Relaxed structures: CuPd(110) on Sr2TiO4(001) (K2NiF4 structure)

The metal film is strained to fit the substrate, and the learned potential PET-MAD placed it. DFT then relaxed the substrate's upper half and the film's two nearest planes, with the rest of the film rigid.

The strained film alone (24 Cu and 24 Pd atoms), relaxed in r2SCAN+rVV10:
48
Lattice="3.875 7.7499 0 -7.7499 3.875 0 0 0 30.2799" pbc="T T F"
Cu -0.806 0.654 18.362
Cu -3.388 1.942 18.361
Cu -5.977 3.237 18.362
Pd -1.13 3.239 18.385
Pd -3.715 4.525 18.386
Cu 1.131 4.526 18.36
Pd -6.296 5.82 18.382
Cu -1.461 5.82 18.357
Cu -4.035 7.108 18.361
Pd 0.809 7.112 18.387
Pd -1.775 8.405 18.388
Pd -4.359 9.694 18.388
Pd -2.084 1.327 20.468
Pd -4.667 2.62 20.466
Cu 0.176 2.62 20.467
Pd -7.252 3.91 20.47
Cu -2.407 3.911 20.47
Cu -4.993 5.203 20.468
Pd -0.146 5.204 20.466
Pd -2.73 6.495 20.468
Cu 2.113 6.494 20.47
Pd -5.314 7.786 20.468
Cu -0.47 7.786 20.471
Cu -3.053 9.077 20.471
Cu -0.777 0.714 22.579
Cu -3.36 2.005 22.579
Cu -5.944 3.297 22.579
Pd -1.1 3.297 22.579
Pd -3.683 4.589 22.579
Cu 1.16 4.589 22.579
Pd -6.267 5.88 22.579
Cu -1.423 5.88 22.579
Cu -4.006 7.172 22.579
Pd 0.837 7.172 22.579
Pd -1.746 8.464 22.579
Pd -4.329 9.755 22.579
Pd -2.069 1.359 24.676
Pd -4.652 2.651 24.676
Cu 0.192 2.651 24.676
Pd -7.235 3.943 24.676
Cu -2.392 3.943 24.676
Cu -4.975 5.234 24.676
Pd -0.131 5.234 24.676
Pd -2.715 6.526 24.676
Cu 2.129 6.526 24.676
Pd -5.298 7.818 24.676
Cu -0.454 7.818 24.676
Cu -3.038 9.109 24.676

The substrate's slab alone (40 O, 20 Sr and 10 Ti atoms), relaxed in r2SCAN+rVV10:
70
Lattice="3.875 7.7499 0 -7.7499 3.875 0 0 0 30.2799" pbc="T T F"
O 0.001 0.003 5.5
O -3.874 3.878 5.5
O 0.001 3.878 5.5
O -3.874 7.753 5.5
O 0.001 7.753 5.5
Sr -1.941 1.934 5.659
Sr -5.816 5.809 5.659
Sr -1.941 5.809 5.659
Sr 1.934 5.809 5.659
Sr -1.941 9.684 5.659
Ti -3.876 3.873 7.447
Ti -0.001 3.873 7.447
Ti -3.876 7.748 7.447
Ti -0.001 7.748 7.447
Ti 3.874 7.748 7.447
O -0.004 1.936 7.457
O -5.814 3.872 7.456
O -1.939 3.872 7.456
O 1.936 3.872 7.456
O -3.879 5.811 7.457
O -0.004 5.811 7.457
O -1.939 7.747 7.456
O 1.936 7.747 7.456
O -3.879 9.686 7.457
O -0.004 9.686 7.457
Sr -1.937 1.938 9.307
Sr -5.812 5.812 9.307
Sr -1.938 5.812 9.307
Sr 1.938 5.813 9.307
Sr -1.937 9.687 9.307
O 0 0 9.466
O -3.875 3.875 9.466
O 0 3.875 9.466
O -3.875 7.75 9.466
O 0 7.75 9.466
O -1.938 1.938 11.768
O -5.812 5.813 11.768
O -1.938 5.813 11.768
O 1.937 5.813 11.768
O -1.938 9.688 11.768
Sr 0 0 11.917
Sr -3.875 3.875 11.917
Sr 0 3.875 11.917
Sr -3.875 7.75 11.917
Sr 0 7.75 11.917
O -3.875 1.938 13.768
Ti -1.937 1.937 13.778
O 0 1.938 13.768
O -5.813 3.876 13.768
O -1.938 3.876 13.768
O 1.937 3.875 13.768
Ti -5.812 5.812 13.778
O -3.875 5.813 13.768
Ti -1.937 5.812 13.778
O 0 5.813 13.768
Ti 1.938 5.812 13.778
O -1.938 7.75 13.768
O 1.937 7.75 13.768
O -3.875 9.688 13.768
Ti -1.937 9.687 13.778
Sr 0 -0.001 15.554
Sr -3.875 3.874 15.554
Sr 0 3.874 15.554
Sr -3.875 7.749 15.554
Sr 0 7.749 15.554
O -1.938 1.939 15.723
O -5.813 5.814 15.723
O -1.938 5.814 15.723
O 1.937 5.814 15.723
O -1.938 9.689 15.723

The strained film alone (24 Cu and 24 Pd atoms), relaxed in r2SCAN+rVV10:
48
Lattice="3.875 7.7499 0 -7.7499 3.875 0 0 0 30.2799" pbc="T T F"
Cu -0.62 0.733 17.965
Cu -3.204 2.025 17.965
Cu -5.787 3.317 17.965
Pd -0.943 3.317 17.982
Pd -3.527 4.609 17.982
Cu 1.317 4.608 17.965
Pd -6.11 5.9 17.982
Cu -1.266 5.9 17.965
Cu -3.849 7.192 17.965
Pd 0.994 7.192 17.982
Pd -1.589 8.484 17.982
Pd -4.172 9.775 17.982
Pd -1.911 1.379 20.087
Pd -4.495 2.67 20.087
Cu 0.349 2.67 20.082
Pd -7.078 3.962 20.087
Cu -2.235 3.962 20.082
Cu -4.818 5.254 20.082
Pd 0.026 5.253 20.087
Pd -2.557 6.545 20.087
Cu 2.286 6.545 20.082
Pd -5.141 7.837 20.087
Cu -0.297 7.837 20.082
Cu -2.881 9.129 20.082
Cu -0.619 0.732 22.211
Cu -3.203 2.024 22.211
Cu -5.786 3.316 22.211
Pd -0.942 3.316 22.211
Pd -3.526 4.607 22.211
Cu 1.318 4.607 22.211
Pd -6.109 5.899 22.211
Cu -1.265 5.899 22.211
Cu -3.848 7.191 22.211
Pd 0.995 7.191 22.211
Pd -1.588 8.482 22.211
Pd -4.171 9.774 22.211
Pd -1.911 1.378 24.309
Pd -4.494 2.67 24.309
Cu 0.349 2.67 24.309
Pd -7.078 3.961 24.309
Cu -2.234 3.961 24.309
Cu -4.817 5.253 24.309
Pd 0.026 5.253 24.309
Pd -2.557 6.545 24.309
Cu 2.287 6.545 24.309
Pd -5.14 7.836 24.309
Cu -0.296 7.836 24.309
Cu -2.88 9.128 24.309
